Relaxed structures: R-3c Al2O3(0001) on Pn-3m SiC2N4(111)

4 cells of Al2O3(0001) on 1 of SiC2N4(111), with [2-1-10] along [10-1]; the film is strained by −1.1% and −1.1% in the plane and +0.6% along its normal. The learned potential PET-MAD placed the film on the substrate, for up to three pairs of terminations. DFT then relaxed up to 6 Å on each side of the interface, with the rest of the substrate held and the rest of the film rigid, and the same atoms of each slab alone.

The strained slab of R-3c Al2O3(0001) alone (64 Al and 96 O atoms), relaxed in r2SCAN+rVV10:
160
Lattice="9.3895 0 0 -4.6948 8.1316 0 0 0 28.8" pbc="T T F"
Al 0.747 0.32 6.601
Al 5.442 0.319 6.601
Al -1.6 4.385 6.601
Al 3.095 4.385 6.601
O 3.774 0.358 6.788
O 8.469 0.358 6.788
O 1.615 1.745 6.788
O 6.31 1.745 6.788
O -0.799 2.921 6.788
O 3.895 2.921 6.788
O 1.426 4.424 6.788
O 6.121 4.423 6.788
O -0.732 5.811 6.788
O 3.962 5.811 6.789
O -3.147 6.987 6.789
O 1.548 6.987 6.788
Al 0.747 3.03 7.688
Al 5.442 3.03 7.688
Al -1.6 7.095 7.688
Al 3.095 7.096 7.688
Al 3.095 1.674 7.945
Al 7.79 1.675 7.945
Al 0.748 5.74 7.945
Al 5.442 5.74 7.945
O 2.364 0.231 8.953
O 7.059 0.232 8.953
O 0.016 1.763 8.953
O 4.71 1.763 8.953
O 2.21 3.029 8.953
O 6.905 3.029 8.953
O 0.017 4.297 8.953
O 4.712 4.297 8.953
O -2.332 5.829 8.953
O 2.363 5.829 8.953
O -0.137 7.095 8.953
O 4.558 7.095 8.953
Al 0.748 0.319 9.837
Al 5.442 0.319 9.837
Al -1.6 4.385 9.837
Al 3.095 4.385 9.837
Al 0.748 3.03 10.283
Al 5.442 3.03 10.283
Al -1.6 7.096 10.283
Al 3.095 7.096 10.283
O 4 0.32 11.142
O 8.694 0.32 11.142
O 1.469 1.568 11.142
O 6.164 1.568 11.142
O -0.879 3.136 11.142
O 3.816 3.136 11.142
O 1.652 4.385 11.142
O 6.347 4.385 11.142
O -0.878 5.634 11.142
O 3.817 5.634 11.142
O -3.226 7.202 11.142
O 1.468 7.202 11.142
Al 3.095 1.675 11.994
Al 7.79 1.675 11.994
Al 0.748 5.74 11.994
Al 5.443 5.74 11.994
Al 0.748 0.319 12.462
Al 5.442 0.319 12.462
Al -1.6 4.385 12.462
Al 3.095 4.385 12.462
O 2.373 0.425 13.315
O 7.068 0.425 13.315
O -0.158 1.674 13.314
O 4.537 1.674 13.314
O 2.374 2.924 13.315
O 7.069 2.924 13.315
O 0.026 4.491 13.315
O 4.721 4.491 13.315
O -2.505 5.74 13.314
O 2.19 5.74 13.314
O 0.027 6.99 13.315
O 4.721 6.99 13.315
Al 0.748 3.03 14.167
Al 5.442 3.03 14.167
Al -1.6 7.095 14.167
Al 3.095 7.095 14.167
Al 3.095 1.675 14.635
Al 7.789 1.675 14.635
Al 0.747 5.74 14.635
Al 5.442 5.74 14.635
O 3.817 0.213 15.487
O 8.511 0.213 15.487
O 1.468 1.78 15.487
O 6.163 1.78 15.487
O -0.695 3.03 15.487
O 4 3.03 15.487
O 1.469 4.279 15.487
O 6.164 4.279 15.487
O -0.879 5.846 15.487
O 3.816 5.846 15.487
O -3.042 7.096 15.487
O 1.652 7.096 15.487
Al 0.748 0.319 16.34
Al 5.443 0.319 16.34
Al -1.6 4.385 16.34
Al 3.095 4.385 16.34
Al 0.748 3.03 16.807
Al 5.442 3.03 16.807
Al -1.6 7.096 16.807
Al 3.095 7.096 16.807
O 2.19 0.319 17.659
O 6.885 0.319 17.659
O 0.027 1.569 17.66
O 4.721 1.569 17.66
O 2.373 3.136 17.66
O 7.068 3.136 17.66
O -0.158 4.385 17.659
O 4.537 4.385 17.659
O -2.321 5.635 17.66
O 2.374 5.635 17.66
O 0.026 7.201 17.66
O 4.721 7.201 17.66
Al 3.095 1.674 18.517
Al 7.79 1.674 18.517
Al 0.748 5.74 18.517
Al 5.442 5.74 18.517
Al 0.748 0.319 18.964
Al 5.443 0.319 18.964
Al -1.6 4.385 18.964
Al 3.095 4.385 18.964
O 3.827 0.406 19.846
O 8.522 0.406 19.846
O 1.631 1.676 19.845
O 6.326 1.676 19.845
O -0.866 2.941 19.846
O 3.828 2.941 19.846
O 1.479 4.471 19.846
O 6.174 4.471 19.846
O -0.716 5.741 19.845
O 3.979 5.741 19.845
O -3.214 7.007 19.846
O 1.481 7.007 19.846
Al 0.747 3.029 20.851
Al 5.442 3.029 20.851
Al -1.6 7.095 20.851
Al 3.095 7.095 20.851
Al 3.095 1.674 21.107
Al 7.789 1.674 21.107
Al 0.747 5.74 21.107
Al 5.442 5.74 21.107
O 2.414 0.279 22.009
O 7.108 0.279 22.009
O -0.052 1.782 22.009
O 4.643 1.782 22.009
O 2.227 2.96 22.01
O 6.922 2.96 22.01
O 0.066 4.345 22.009
O 4.761 4.345 22.009
O -2.399 5.848 22.009
O 2.296 5.848 22.009
O -0.121 7.026 22.01
O 4.574 7.026 22.01
Al 0.746 0.319 22.226
Al 5.441 0.319 22.226
Al -1.601 4.385 22.226
Al 3.094 4.385 22.226
